Relaxed structures: In0.375Ga0.625As/In0.4375Al0.5625As0.1875P0.8125 on GaAs(001)

Each layer is strained to the substrate's lattice, and an alloy is one quasirandom cell.

A superlattice of the two layers (Al13As28Ga15In20P20), relaxed in r2SCAN:
96
Lattice="7.9917 0 0 0 7.9917 0 0 0 35.0343" pbc="T T T"
Ga 4.019 4.036 0.694
Ga 7.958 4.047 0.655
Ga 4.011 7.936 0.698
In 7.972 7.946 0.74
As 1.987 4.076 2.062
As 5.996 4.098 2.119
As 2.113 7.9 2.206
As 5.873 7.881 2.246
Ga 2.034 5.942 3.646
In 2.037 2.038 3.667
In 5.952 2.034 3.68
Ga 5.956 5.947 3.697
As 0.011 5.983 5.035
As 0.003 1.984 5.227
As 3.983 5.883 5.162
As 3.991 2.101 5.349
In 0.004 4.036 6.763
Ga 3.993 4.038 6.773
In 0.005 7.929 6.771
In 3.992 7.944 6.774
As 2.1 4.017 8.298
As 5.894 4.018 8.293
As 1.999 7.983 8.423
As 5.995 7.982 8.418
Ga 2.035 2.043 9.758
Ga 5.961 2.044 9.758
Ga 2.035 5.961 9.762
Ga 5.961 5.96 9.762
As 0.005 2.127 11.133
As 0.004 5.886 11.099
As 3.996 2.006 11.243
As 3.997 5.992 11.209
Ga 3.992 4.025 12.646
In 0.006 7.982 12.606
Ga 3.998 7.969 12.644
Ga 0.01 4.034 12.659
As 2.016 4.082 14.087
As 5.983 4.078 14.054
As 2.089 7.915 14.137
As 5.911 7.923 14.125
In 5.957 2.025 15.637
Ga 2.042 5.993 15.62
Ga 5.964 5.981 15.576
In 2.047 2.01 15.656
As 7.975 5.983 16.96
As 4.03 6.054 17.082
As 7.99 2.023 17.201
As 4.011 1.94 17.326
In 7.97 4.074 18.743
Al 4.068 7.933 18.669
In 7.928 7.929 18.688
In 4.018 4.068 18.779
As 2.112 7.859 20.105
P 5.88 7.969 20.201
P 6.003 4.002 20.341
P 1.988 4.105 20.265
In 2.029 1.98 21.626
Al 5.962 1.959 21.584
Al 2.026 5.988 21.642
Al 5.965 6.019 21.58
P 7.972 6.102 22.858
P 7.873 1.89 22.979
P 4.02 5.988 22.966
P 4.117 1.995 23.086
Al 4.061 4.034 24.345
In 7.936 4.038 24.349
Al 4.056 7.947 24.336
Al 7.927 7.947 24.328
As 1.994 7.891 25.671
P 5.992 7.876 25.703
As 2.111 4.085 25.801
P 5.881 4.1 25.82
In 5.958 1.961 27.173
Al 5.964 6.023 27.177
In 2.031 1.947 27.263
Al 2.027 6.036 27.255
P 7.96 5.996 28.476
P 4.032 6.122 28.589
P 7.961 2.007 28.683
P 4.027 1.884 28.796
In 4.023 4.054 30.09
In 7.95 4.059 30.126
Al 4.067 7.946 30.129
In 7.914 7.941 30.109
As 2.086 7.875 31.54
P 2.009 4.104 31.586
P 5.965 4.001 31.7
P 5.893 7.977 31.658
In 2.02 2.026 33.01
Al 5.956 1.996 32.999
Al 2.019 5.95 33.01
Al 5.96 5.987 32.983
P 7.979 5.923 34.246
P 3.999 5.983 34.347
P 7.879 2.074 34.378
P 4.093 1.991 34.479
